Relaxed surfaces of Y3ZrO6 (R-3)

Miller indices refer to the conventional cell with roughly a = 9.6 Å, c = 11.3 Å. A slab's termination, or an adsorbate's site, needn't be the most stable one. Unless it was free, the lattice is the bulk crystal's, which may come from another functional.

A (21-34) slab (60 O, 30 Y and 10 Zr atoms), relaxed in r2SCAN with the first 30 atoms held:
100
Lattice="6.6183 0 0 0.334 21.0841 0 0 0 24.7134" pbc="T T F"
Y 2.514 2.795 10.562
O 0.172 2.487 10.66
O 1.659 4.912 10.716
Y 6.075 8.586 10.687
Y 1.443 11.98 10.837
Y 4.674 11.772 11.801
O 4.459 18.84 11.922
O 5.611 0.18 11.978
Y 6.66 15.165 11.95
Y 3.603 20.956 12.076
O 0.895 7.893 12.245
O 5.955 4.629 12.335
O 3.313 6.514 12.295
O 2.325 15.365 12.345
O 3.625 2.105 12.368
Zr 2.975 8.735 12.357
O 2.637 10.955 12.418
O 6.613 12.84 12.378
Zr 6.451 19.277 12.357
O 5.055 9.577 12.469
Y 2.681 17.597 12.637
O 0.339 17.289 12.735
Y 5.908 2.304 12.763
O 1.826 19.714 12.791
Y 1.276 5.697 12.912
Y 4.507 5.49 13.876
Y 6.493 8.883 14.026
O 4.292 12.557 13.998
O 5.778 14.982 14.054
Y 3.436 14.674 14.152
Y 4.563 3.042 7.809
O 5.643 12.843 7.839
Y 0.24 6.66 7.88
O 4.207 10.514 7.977
Y 3.422 12.592 8.065
O 4.989 1.006 8.158
O 6.396 4.46 8.169
Zr 6.173 10.914 8.225
O 1.423 20.531 8.223
O 3.636 14.799 8.342
O 3.643 19.137 8.281
O 2.705 2.266 8.448
O 2.236 6.991 8.433
O 6.376 17.041 8.368
O 0.199 8.886 8.457
Zr 3.072 0.112 8.611
O 1.619 11.384 8.6
Y 5.911 14.96 8.604
Y 2.523 9.219 8.718
Y 1.496 18.427 8.655
Y 6.434 0.345 9.737
Y 4.825 18.117 9.7
O 4.269 4.06 9.844
O 5.801 6.508 9.855
O 1.001 14.367 10.008
Y 3.435 6.194 10.053
Zr 6.298 4.459 10.185
O 6.059 10.962 10.23
Zr 2.963 15.141 10.22
O 2.692 17.159 10.166
O 6.786 19.138 10.284
O 2.075 0.575 10.433
O 3.802 8.409 10.362
O 3.429 12.927 10.365
O 5.004 15.574 10.584
O 0.946 1.896 14.13
O 2.521 4.542 14.349
O 3.875 16.895 14.28
O 2.148 9.06 14.351
O 6.117 19.415 14.43
O 3.258 0.31 14.547
Zr 2.987 2.328 14.494
O 6.509 6.507 14.483
Zr 6.27 13.01 14.529
O 4.949 3.102 14.706
Y 2.515 11.275 14.66
O 6.768 10.961 14.858
O 1.681 13.41 14.87
Y 6.135 17.124 14.976
Y 1.46 20.436 15.014
Y 3.427 8.251 15.996
Y 0.039 2.509 16.109
O 4.331 6.086 16.114
Zr 2.879 17.357 16.103
Y 4.788 20.127 16.058
O 6.193 0.428 16.345
O 5.751 8.584 16.257
O 3.715 10.478 16.281
O 3.245 15.203 16.265
O 2.315 2.671 16.372
O 2.641 19.416 16.432
Zr 6.396 6.555 16.488
O 6.173 13.009 16.544
O 4.861 18.023 16.49
Y 2.528 4.877 16.648
O 0.961 16.463 16.555
O 1.743 6.955 16.736
Y 5.71 10.81 16.834
O 0.307 4.626 16.875
Y 1.387 14.427 16.904

A (0001) slab (36 O, 18 Y and 6 Zr atoms), relaxed in r2SCAN with the first 20 atoms held:
60
Lattice="9.477 0 0 4.7385 8.2074 0 0 0 25.5569" pbc="T T F"
Zr 9.477 5.472 11.373
O 7.454 0.237 12.287
O 1.217 1.633 12.287
O 5.545 6.337 12.287
Y 3.351 0.937 12.678
Y 6.99 2.434 12.678
O 8.439 4.199 12.659
Y 3.874 4.837 12.678
O 11.098 5.209 12.659
O 8.894 7.007 12.659
Zr 0 0 13.235
O 5.322 1.201 13.811
O 3.117 2.998 13.811
Y 10.341 3.371 13.792
O 5.777 4.008 13.811
Y 7.225 5.774 13.792
Y 10.864 7.271 13.792
O 8.671 1.87 14.184
O 12.999 6.574 14.184
O 6.761 7.97 14.184
Zr 0 0 7.821
O 8.779 1.712 8.509
O 13.082 6.747 8.509
O 6.57 7.956 8.509
O 5.467 0.982 8.608
O 2.856 2.982 8.608
O 5.893 4.243 8.608
Y 8.017 3.809 8.826
Y 11.647 5.038 8.826
Y 8.767 7.567 8.826
Zr 4.739 2.736 9.364
Y 7.206 0.322 10.031
Y 1.414 1.805 10.031
Y 5.595 6.08 10.031
O 10.011 3.898 10.075
O 7.847 5.796 10.075
O 10.572 6.721 10.075
O 3.548 1.221 10.553
O 6.646 2.462 10.553
O 4.022 4.524 10.553
Zr 4.739 2.736 15.142
O 10.234 3.818 15.877
O 7.666 5.643 15.877
O 10.531 6.954 15.877
O 3.755 1.454 16.414
O 6.34 2.525 16.414
O 4.12 4.228 16.414
Y 8.621 2.098 16.591
Y 12.827 6.417 16.591
Y 6.983 7.9 16.591
Zr 9.477 5.472 17.124
O 7.687 0.246 17.271
O 1.108 1.427 17.271
O 5.42 6.534 17.271
Y 5.565 0.485 17.384
Y 2.376 3.145 17.384
Y 6.275 4.577 17.384
O 8.34 3.968 17.905
O 11.348 5.238 17.905
O 8.744 7.208 17.905

A (21-31) slab (48 O, 24 Y and 8 Zr atoms), relaxed in r2SCAN with the first 32 atoms held:
80
Lattice="6.6183 0 0 -0.5011 14.6402 0 0 0 27.0982" pbc="T T F"
Y 3.436 5.185 11.351
Y 1.276 8.13 11.445
Zr 3.142 1.301 11.488
Y 4.507 9.113 11.532
Y 2.347 12.058 11.626
Y 5.741 14.304 11.842
O 0.005 12.194 11.92
O 3.458 13.937 12.088
O 1.062 1.294 12.338
O 2.47 9.826 12.267
O 1.659 6.048 12.496
O 5.955 7.689 12.577
Zr 6.284 5.67 12.983
O -0.005 3.651 13.389
O 4.292 5.293 13.47
O 4.888 10.046 13.628
O 3.48 1.515 13.699
O 1.991 12.044 13.878
O 5.444 13.787 14.046
Y -0.292 11.677 14.124
Y 3.102 13.922 14.34
Y 1.443 2.228 14.434
Y 4.674 3.21 14.521
Zr 2.808 10.039 14.477
Y 2.514 6.156 14.615
Y 5.908 8.401 14.831
O 0.172 6.291 14.909
O 3.625 8.034 15.077
O 2.637 3.923 15.256
O 0.728 10.032 15.327
O 1.826 0.145 15.485
O 6.122 1.787 15.566
O 2.267 9.112 8.038
O 3.282 13.316 7.961
O 4.935 7.443 8.059
O 5.503 10.761 8.117
Y -0.006 8.834 8.216
Y 3.297 11.141 8.319
Zr 2.959 7.235 8.548
Y 5.026 0.331 8.584
Y 2.315 3.43 8.584
Y 1.389 14.141 8.708
O 3.056 1.359 8.904
Y 5.981 5.581 8.886
O 0.258 3.601 9.016
O 3.653 5.152 9.097
O 0.888 7.12 9.451
O 1.48 11.873 9.469
O 5.914 13.62 9.607
Zr 6.113 11.578 9.921
O -0.182 9.525 10.389
O 4.089 11.155 10.422
O 5.211 1.305 10.67
O 3.331 7.436 10.683
O 2.337 3.237 10.861
Y 0.024 2.953 11.11
O 5.707 5.067 11.071
Zr 5.954 14.351 16.008
O -0.403 12.384 16.324
O 3.962 14.122 16.475
O 3.147 10.281 16.579
O 4.951 4.206 16.704
O 2.361 6.016 16.955
O 5.573 7.818 16.991
Y -0.006 5.774 17.212
Zr 2.896 4.03 17.289
Y 3.161 8.148 17.514
Y 1.026 10.958 17.463
Y 4.292 11.827 17.492
Y 2.637 0.103 17.652
Y 5.884 2.363 17.71
O 0.973 3.69 17.732
O 0.416 0.484 17.852
O 3.625 2.165 17.966
O 2.336 12.669 18.18
O 1.339 9.002 18.286
O 5.743 10.617 18.479
Zr 6.04 8.398 18.9
O -0.034 6.514 19.139
O 4.144 8.326 19.328
